Relaxed structures: LaRu2Si2N

Films of LaRu2Si2N with (100) faces were cut to different thicknesses. Each has the bulk's composition, and bare surfaces. Indices refer to the conventional cell of the ordered crystal (I4/mmm). The in-plane lattice was held at the bulk's, and all atoms relaxed.

LaRu2Si2N (I4/mmm), relaxed in r2SCAN+SOC:
{"group": "I4/mmm", "cell": {"a": 4.102, "c": 11.428}, "sites": [["La", "2a", 0, 0, 0], ["N", "2b", 0, 0, 0.5], ["Ru", "4d", 0, 0.5, 0.25], ["Si", "4e", 0, 0, 0.3482]]}

The (100) surface of LaRu2Si2N (I4/mmm), 4.1 Å film, relaxed in r2SCAN:
12
Lattice="11.4156 0 0 0 4.1047 0 0 0 15.0316" pbc="T T F"
Si 1.748 2.052 6.43
Si 9.668 2.052 6.43
Ru 2.824 0 6.529
Ru 8.591 0 6.529
N 0 2.052 6.695
La 5.708 2.052 7.007
La 0 0 8.025
N 5.708 0 8.337
Ru 2.884 2.052 8.502
Ru 8.532 2.052 8.502
Si 3.96 0 8.601
Si 7.456 0 8.601

The (100) surface of LaRu2Si2N (I4/mmm), 4.1 Å film, relaxed in PBEsol:
12
Lattice="11.4809 0 0 0 4.0632 0 0 0 15.0316" pbc="T T F"
Si 1.758 2.032 6.404
Si 9.723 2.032 6.404
Ru 2.858 0 6.544
Ru 8.623 0 6.544
N 0 2.032 6.648
La 5.74 2.032 7.053
La 0 0 7.979
N 5.74 0 8.383
Ru 2.883 2.032 8.488
Ru 8.598 2.032 8.488
Si 3.982 0 8.627
Si 7.498 0 8.627

The (100) surface of LaRu2Si2N (I4/mmm), 4.1 Å film, relaxed in r2SCAN+SOC:
12
Lattice="11.4282 0 0 0 4.1023 0 0 0 15.0316" pbc="T T F"
Si 1.748 2.051 6.43
Si 9.68 2.051 6.43
Ru 2.827 0 6.53
Ru 8.601 0 6.53
N 0 2.051 6.697
La 5.714 2.051 7.007
La 0 0 8.025
N 5.714 0 8.335
Ru 2.887 2.051 8.502
Ru 8.541 2.051 8.502
Si 3.966 0 8.601
Si 7.462 0 8.601

The (100) surface of LaRu2Si2N (I4/mmm), 6.1 Å film, relaxed in r2SCAN:
18
Lattice="11.4156 0 0 0 4.1047 0 0 0 17.0632" pbc="T T F"
Ru 2.886 0 6.486
Ru 8.53 0 6.486
Si 1.701 2.052 6.48
Si 9.715 2.052 6.48
La 5.708 2.052 6.734
N 0 2.052 6.799
La 0 0 8.532
Si 3.945 0 8.532
N 5.708 0 8.532
Si 7.47 0 8.532
Ru 2.918 2.052 8.532
Ru 8.497 2.052 8.532
N 0 2.052 10.264
La 5.708 2.052 10.329
Ru 2.886 0 10.577
Ru 8.53 0 10.577
Si 1.701 2.052 10.583
Si 9.715 2.052 10.583

The (100) surface of LaRu2Si2N (I4/mmm), 6.1 Å film, relaxed in PBEsol:
18
Lattice="11.4809 0 0 0 4.0632 0 0 0 17.0632" pbc="T T F"
Ru 2.912 0 6.497
Ru 8.569 0 6.497
Si 1.706 2.032 6.492
Si 9.775 2.032 6.492
N 0 2.032 6.812
La 5.74 2.032 6.763
La 0 0 8.532
Si 3.977 0 8.532
N 5.74 0 8.532
Si 7.504 0 8.532
Ru 2.934 2.032 8.532
Ru 8.547 2.032 8.532
N 0 2.032 10.251
La 5.74 2.032 10.3
Ru 2.912 0 10.566
Ru 8.569 0 10.566
Si 1.706 2.032 10.571
Si 9.775 2.032 10.571

The (100) surface of LaRu2Si2N (I4/mmm), 6.1 Å film, relaxed in r2SCAN+SOC:
18
Lattice="11.4282 0 0 0 4.1023 0 0 0 17.0632" pbc="T T F"
Ru 2.888 0 6.487
Ru 8.54 0 6.487
Si 1.701 2.051 6.481
Si 9.727 2.051 6.481
La 5.714 2.051 6.734
N 0 2.051 6.8
La 0 0 8.532
Si 3.952 0 8.532
N 5.714 0 8.532
Si 7.477 0 8.532
Ru 2.921 2.051 8.532
Ru 8.507 2.051 8.532
N 0 2.051 10.263
La 5.714 2.051 10.329
Ru 2.888 0 10.576
Ru 8.54 0 10.576
Si 1.701 2.051 10.582
Si 9.727 2.051 10.582

The (100) surface of LaRu2Si2N (I4/mmm), 8.1 Å film, relaxed in r2SCAN:
24
Lattice="11.4156 0 0 0 4.1047 0 0 0 19.0948" pbc="T T F"
Si 1.714 2.052 6.447
Si 9.701 2.052 6.447
Ru 2.86 0 6.454
Ru 8.555 0 6.454
N 0 2.052 6.8
La 5.708 2.052 6.847
La 0 0 8.333
Si 3.948 0 8.516
N 5.708 0 8.463
Si 7.467 0 8.516
Ru 2.886 2.052 8.509
Ru 8.53 2.052 8.509
Ru 2.822 0 10.586
Ru 8.594 0 10.586
N 0 2.052 10.631
Si 1.759 2.052 10.579
Si 9.656 2.052 10.579
La 5.708 2.052 10.762
La 0 0 12.248
N 5.708 0 12.294
Si 3.994 0 12.648
Si 7.422 0 12.648
Ru 2.848 2.052 12.641
Ru 8.568 2.052 12.641

The (100) surface of LaRu2Si2N (I4/mmm), 8.1 Å film, relaxed in PBEsol:
24
Lattice="11.4809 0 0 0 4.0632 0 0 0 19.0948" pbc="T T F"
Ru 2.895 0 6.48
Ru 8.586 0 6.48
Si 1.718 2.032 6.457
Si 9.763 2.032 6.457
N 0 2.032 6.817
La 5.74 2.032 6.885
La 0 0 8.351
Si 3.982 0 8.536
N 5.74 0 8.502
Si 7.499 0 8.536
Ru 2.901 2.032 8.511
Ru 8.58 2.032 8.511
Ru 2.84 0 10.584
Ru 8.641 0 10.584
N 0 2.032 10.593
Si 1.759 2.032 10.559
Si 9.722 2.032 10.559
La 5.74 2.032 10.743
La 0 0 12.21
N 5.74 0 12.278
Si 4.022 0 12.638
Si 7.459 0 12.638
Ru 2.846 2.032 12.615
Ru 8.635 2.032 12.615

The (100) surface of LaRu2Si2N (I4/mmm), 8.1 Å film, relaxed in r2SCAN+SOC:
24
Lattice="11.4282 0 0 0 4.1023 0 0 0 19.0948" pbc="T T F"
Si 1.714 2.051 6.448
Si 9.714 2.051 6.448
Ru 2.864 0 6.456
Ru 8.564 0 6.456
N 0 2.051 6.802
La 5.714 2.051 6.846
La 0 0 8.335
Si 3.955 0 8.518
N 5.714 0 8.465
Si 7.473 0 8.518
Ru 2.889 2.051 8.509
Ru 8.539 2.051 8.509
Ru 2.825 0 10.586
Ru 8.603 0 10.586
N 0 2.051 10.63
Si 1.759 2.051 10.577
Si 9.669 2.051 10.577
La 5.714 2.051 10.76
La 0 0 12.249
N 5.714 0 12.293
Si 4 0 12.647
Si 7.428 0 12.647
Ru 2.85 2.051 12.638
Ru 8.578 2.051 12.638

The (100) surface of LaRu2Si2N (I4/mmm), 10.2 Å film, relaxed in r2SCAN:
30
Lattice="11.4156 0 0 0 4.1047 0 0 0 21.1263" pbc="T T F"
Ru 2.876 0 6.443
Ru 8.54 0 6.443
Si 1.708 2.052 6.452
Si 9.708 2.052 6.452
N 0 2.052 6.818
La 5.708 2.052 6.796
La 0 0 8.428
Si 3.948 0 8.501
N 5.708 0 8.526
Si 7.467 0 8.501
Ru 2.892 2.052 8.494
Ru 8.523 2.052 8.494
Ru 2.849 0 10.563
Ru 8.566 0 10.563
N 0 2.052 10.563
Si 1.731 2.052 10.563
La 5.708 2.052 10.563
Si 9.684 2.052 10.563
Si 3.948 0 12.626
N 5.708 0 12.6
Si 7.467 0 12.626
Ru 2.892 2.052 12.633
Ru 8.523 2.052 12.633
La 0 0 12.699
N 0 2.052 14.308
La 5.708 2.052 14.331
Ru 2.876 0 14.683
Ru 8.54 0 14.683
Si 1.708 2.052 14.674
Si 9.708 2.052 14.674

The (100) surface of LaRu2Si2N (I4/mmm), 10.2 Å film, relaxed in PBEsol:
30
Lattice="11.4809 0 0 0 4.0632 0 0 0 21.1263" pbc="T T F"
Ru 2.909 0 6.475
Ru 8.572 0 6.475
Si 1.712 2.032 6.481
Si 9.769 2.032 6.481
N 0 2.032 6.851
La 5.74 2.032 6.853
La 0 0 8.455
Si 3.982 0 8.525
Si 7.499 0 8.525
Ru 2.907 2.032 8.511
Ru 8.574 2.032 8.511
N 5.74 0 8.574
Ru 2.861 0 10.563
Ru 8.62 0 10.563
N 0 2.032 10.563
Si 1.729 2.032 10.563
La 5.74 2.032 10.563
Si 9.752 2.032 10.563
Si 3.982 0 12.601
N 5.74 0 12.553
Si 7.499 0 12.601
Ru 2.907 2.032 12.615
Ru 8.574 2.032 12.615
La 0 0 12.672
N 0 2.032 14.275
La 5.74 2.032 14.273
Si 1.712 2.032 14.645
Si 9.769 2.032 14.645
Ru 2.909 0 14.651
Ru 8.572 0 14.651

The (100) surface of LaRu2Si2N (I4/mmm), 10.2 Å film, relaxed in r2SCAN+SOC:
30
Lattice="11.4282 0 0 0 4.1023 0 0 0 21.1263" pbc="T T F"
Ru 2.879 0 6.445
Ru 8.549 0 6.445
Si 1.708 2.051 6.454
Si 9.721 2.051 6.454
N 0 2.051 6.822
La 5.714 2.051 6.797
La 0 0 8.43
Si 3.955 0 8.502
N 5.714 0 8.528
Si 7.474 0 8.502
Ru 2.896 2.051 8.495
Ru 8.533 2.051 8.495
Ru 2.853 0 10.563
Ru 8.576 0 10.563
N 0 2.051 10.563
Si 1.731 2.051 10.563
La 5.714 2.051 10.563
Si 9.697 2.051 10.563
Si 3.955 0 12.624
N 5.714 0 12.598
Si 7.474 0 12.624
Ru 2.896 2.051 12.631
Ru 8.533 2.051 12.631
La 0 0 12.696
N 0 2.051 14.304
La 5.714 2.051 14.33
Ru 2.879 0 14.681
Ru 8.549 0 14.681
Si 1.708 2.051 14.672
Si 9.721 2.051 14.672
